Relaxed crystal structures

Ag2TaNbO6 (R3), relaxed in HSE06:
{"group": "R3", "cell": {"a": 5.536, "c": 13.809}, "sites": [["Ag", "3a", 0, 0, 0], ["Ag", "3a", 0, 0, 0.4996], ["Ta", "3a", 0, 0, 0.7538], ["Nb", "3a", 0, 0, 0.2542], ["O", "9b", 0.1128, 0.3344, 0.8258], ["O", "9b", 0.114, 0.7803, 0.3257]]}

Tl2TaNbO6 (Imma), relaxed in HSE06:
{"group": "Imma", "cell": {"a": 7.53, "b": 7.535, "c": 10.653}, "sites": [["Nb", "4a", 0, 0, 0], ["Ta", "4c", 0.25, 0.25, 0.25], ["Tl", "4b", 0, 0, 0.5], ["Tl", "4d", 0.25, 0.25, 0.75], ["O", "4e", 0, 0.25, 0.9404], ["O", "4e", 0, 0.25, 0.3101], ["O", "16j", 0.1848, 0.0651, 0.1249]]}

Tl2TaNbO6 (R3), relaxed in HSE06:
{"group": "R3", "cell": {"a": 5.34, "c": 24.922}, "sites": [["Tl", "3a", 0, 0, 0.1236], ["Tl", "3a", 0, 0, 0.9148], ["Nb", "3a", 0, 0, 0.3572], ["Ta", "3a", 0, 0, 0.6812], ["O", "9b", 0.3905, 0.0018, 0.0633], ["O", "9b", 0.6102, 0.9975, 0.975]]}

In2TaNbO6 (R3), relaxed in HSE06:
{"group": "R3", "cell": {"a": 5.295, "c": 23.427}, "sites": [["In", "3a", 0, 0, 0.104], ["In", "3a", 0, 0, 0.8864], ["Nb", "3a", 0, 0, 0.3333], ["Ta", "3a", 0, 0, 0.6566], ["O", "9b", 0.3799, 0.0017, 0.0413], ["O", "9b", 0.6216, 0.9978, 0.9484]]}

Pb2ScNbO6 (R3), relaxed in HSE06:
{"group": "R3", "cell": {"a": 5.755, "c": 14.275}, "sites": [["Pb", "3a", 0, 0, 0], ["Pb", "3a", 0, 0, 0.4942], ["Sc", "3a", 0, 0, 0.7272], ["Nb", "3a", 0, 0, 0.2253], ["O", "9b", 0.1505, 0.3553, 0.796], ["O", "9b", 0.1468, 0.8133, 0.2916]]}

Hg2TaNbO6 (P3), relaxed in HSE06:
{"group": "P3", "cell": {"a": 5.295, "c": 7.54}, "sites": [["Hg", "1a", 0, 0, 0.329], ["Hg", "1a", 0, 0, 0.6711], ["Nb", "1b", "1/3", "2/3", 0.0159], ["Ta", "1c", "2/3", "1/3", 0.9818], ["O", "3d", 0.3772, 0.0025, 0.141], ["O", "3d", 0.6236, 0.9968, 0.8557]]}

Hg2TaNbO6 (P1), relaxed in HSE06:
{"group": "P1", "cell": {"a": 5.279, "b": 5.412, "c": 7.3, "alpha": 88.28, "beta": 92.68, "gamma": 119.46}, "sites": [["Hg", "1a", 0.104, 0, 0.349], ["Hg", "1a", 0.8674, 0.0013, 0.6444], ["Nb", "1a", 0.3118, 0.6539, 0.0078], ["Ta", "1a", 0.6538, 0.3451, 0.9836], ["O", "1a", 0.3651, 0, 0.1363], ["O", "1a", -0.0049, 0.3984, 0.1494], ["O", "1a", 0.5988, 0.5982, 0.1481], ["O", "1a", 0.6042, 1.0036, 0.8545], ["O", "1a", 0.9736, 0.6051, 0.842], ["O", "1a", 0.3664, 0.4035, 0.8426]]}

Hg2NbSbO6 (C2), relaxed in HSE06:
{"group": "C2", "cell": {"a": 5.281, "b": 9.412, "c": 7.316, "beta": 93.22}, "sites": [["Hg", "4c", 0.1071, 0, 0.3481], ["Nb", "2a", 0, 0.3208, 0], ["Sb", "2a", 0, 0.6619, 0], ["O", "4c", 0.1171, 0.4953, 0.8589], ["O", "4c", 0.1812, 0.1889, 0.8478], ["O", "4c", 0.1843, 0.7956, 0.8485]]}

HgSbO3 (C2/m), relaxed in HSE06:
{"group": "C2/m", "cell": {"a": 5.288, "b": 9.143, "c": 7.587, "beta": 90.13}, "sites": [["Hg", "4i", 0.0055, 0, 0.3303], ["Sb", "4g", 0, 0.3335, 0], ["O", "4i", 0.3734, 0, 0.8567], ["O", "8j", 0.187, 0.1864, 0.1427]]}

Hg2TaNbO6 (Ima2), relaxed in r2SCAN:
{"group": "Ima2", "cell": {"a": 7.49, "b": 10.775, "c": 7.536}, "sites": [["Hg", "4b", 0.25, 0.0083, 0], ["Hg", "4b", 0.25, 0.2406, 0.0006], ["Ta", "4a", 0, 0, 0.4403], ["Nb", "4b", 0.25, 0.7312, 0.2116], ["O", "4b", 0.25, 0.065, 0.4646], ["O", "4b", 0.25, 0.6858, 0.4664], ["O", "8c", 0.0647, 0.6254, 0.1433], ["O", "8c", 0.0705, 0.6233, 0.778]]}

Cd2TaNbO6 (Ima2), relaxed in r2SCAN:
{"group": "Ima2", "cell": {"a": 7.438, "b": 10.677, "c": 7.564}, "sites": [["Cd", "4b", 0.25, 0.0095, 0.035], ["Cd", "4b", 0.25, 0.2504, 0.069], ["Ta", "4a", 0, 0, 0.4313], ["Nb", "4b", 0.25, 0.7319, 0.2067], ["O", "4b", 0.25, 0.0624, 0.4538], ["O", "4b", 0.25, 0.6838, 0.4464], ["O", "8c", 0.056, 0.6317, 0.1243], ["O", "8c", 0.0746, 0.6188, 0.7569]]}

Cd2TaNbO6 (P3), relaxed in HSE06:
{"group": "P3", "cell": {"a": 5.28, "c": 7.444}, "sites": [["Cd", "1a", 0, 0, 0.329], ["Cd", "1a", 0, 0, 0.6849], ["Nb", "1b", "1/3", "2/3", 0.0242], ["Ta", "1c", "2/3", "1/3", 0.9879], ["O", "3d", 0.3742, 0.0024, 0.1499], ["O", "3d", 0.6267, 0.997, 0.8614]]}

Cd2TiNbO6 (R-3), relaxed in r2SCAN:
{"group": "R-3", "cell": {"a": 5.255, "c": 37.087}, "sites": [["Cd", "6c", 0, 0, 0.0355], ["Cd", "6c", 0, 0, 0.1542], ["Ti", "6c", 0, 0, 0.7601], ["Nb", "6c", 0, 0, 0.4348], ["O", "18f", 0.392, 0.0108, 0.1299], ["O", "18f", 0.6319, 0.9977, 0.0712]]}

Cd2HfNbO6 (R-3), relaxed in r2SCAN:
{"group": "R-3", "cell": {"a": 5.404, "c": 37.023}, "sites": [["Cd", "6c", 0, 0, 0.0355], ["Cd", "6c", 0, 0, 0.1528], ["Hf", "6c", 0, 0, 0.7609], ["Nb", "6c", 0, 0, 0.434], ["O", "18f", 0.3866, 1.0044, 0.1305], ["O", "18f", 0.6315, 0.9773, 0.0712]]}

Zn2TiNbO6 (R-3), relaxed in r2SCAN:
{"group": "R-3", "cell": {"a": 5.134, "c": 33.699}, "sites": [["Zn", "6c", 0, 0, 0.0346], ["Zn", "6c", 0, 0, 0.1551], ["Ti", "6c", 0, 0, 0.7567], ["Nb", "6c", 0, 0, 0.4348], ["O", "18f", 0.3711, 0.0153, 0.1312], ["O", "18f", 0.6446, 0.9948, 0.067]]}

Cd2TiNbO6 (R-3), relaxed in HSE06:
{"group": "R-3", "cell": {"a": 5.239, "c": 37.351}, "sites": [["Cd", "6c", 0, 0, 0.0354], ["Cd", "6c", 0, 0, 0.1531], ["Nb", "6c", 0, 0, 0.7593], ["Ti", "6c", 0, 0, 0.4376], ["O", "18f", 0.3928, 0.0071, 0.1299], ["O", "18f", 0.6297, 0.9902, 0.0719]]}

Cd2HfNbO6 (R-3), relaxed in HSE06:
{"group": "R-3", "cell": {"a": 5.42, "c": 37.161}, "sites": [["Cd", "6c", 0, 0, 0.0357], ["Cd", "6c", 0, 0, 0.1536], ["Nb", "6c", 0, 0, 0.7596], ["Hf", "6c", 0, 0, 0.4366], ["O", "18f", 0.3915, 0.0229, 0.13], ["O", "18f", 0.6371, 0.0055, 0.0708]]}

Cd2HfNbO6 (R3), relaxed in HSE06:
{"group": "R3", "cell": {"a": 5.411, "c": 37.183}, "sites": [["Cd", "3a", 0, 0, 0.0357], ["Cd", "3a", 0, 0, 0.1533], ["Nb", "3a", 0, 0, 0.76], ["Hf", "3a", 0, 0, 0.4374], ["O", "9b", 0.3911, 0.024, 0.1306], ["O", "9b", 0.637, 0.0047, 0.0715], ["Cd", "3a", 0, 0, 0.9644], ["Cd", "3a", 0, 0, 0.8473], ["Hf", "3a", 0, 0, 0.2389], ["Nb", "3a", 0, 0, 0.5669], ["O", "9b", 0.6144, 0.998, 0.8703], ["O", "9b", 0.3714, 0.0233, 0.9291]]}
